Relaxed point defects in K2PdS (Cmme)

Each is one defect in a periodic cell, named by the atoms that it adds and removes. Nearby atoms may have rearranged, and its site needn't be the most stable one. Unless it was free, the lattice is the bulk crystal's, which may come from another functional.

One K vacancy (K23Pd12S12, charge -1), relaxed in r2SCAN:
47
Lattice="-9.8196 0 0 -4.9098 11.2161 0 0 0 -12.3098" pbc="T T T"
Pd -4.909 7.478 -12.306
Pd -4.964 3.838 -12.036
Pd -9.861 11.132 -12.034
S -9.86 1.857 -11.262
K -11.559 5.573 -10.702
K -8.094 5.558 -10.66
S -4.915 5.774 -10.703
S -9.847 9.179 -10.724
K -6.684 9.412 -10.739
K -3.178 1.892 -10.607
K -13.027 9.407 -10.634
K -6.819 1.861 -10.323
K -1.369 1.852 -8.031
K -6.596 5.549 -7.807
K -3.084 5.599 -7.755
K -8.01 9.344 -7.798
K -11.522 9.383 -7.807
S -9.746 5.644 -7.663
S -4.614 1.85 -7.584
S -4.862 9.361 -7.599
Pd -0.075 0.021 -6.164
Pd -9.867 3.772 -6.236
Pd -9.805 7.473 -6.163
Pd -4.892 7.476 -6.159
K -7.359 1.867 -6.147
Pd -4.823 3.732 -6.123
Pd -9.743 11.189 -6.118
S -10.106 1.927 -4.74
S -4.912 5.612 -4.693
S -9.842 9.318 -4.678
K -8.064 5.545 -4.541
K -11.57 5.592 -4.498
K -6.675 9.321 -4.532
K -12.985 9.396 -4.532
K -3.523 1.861 -4.289
K -7.908 1.888 -1.976
K -1.725 1.864 -1.721
K -8.118 9.414 -1.661
K -3.181 5.537 -1.618
K -6.652 5.577 -1.645
S -9.812 5.76 -1.611
S -4.926 9.172 -1.61
K -11.584 9.393 -1.619
S -4.859 1.876 -1.058
Pd -9.782 3.823 -0.279
Pd -14.685 11.117 -0.292
Pd -9.815 7.474 -0.019
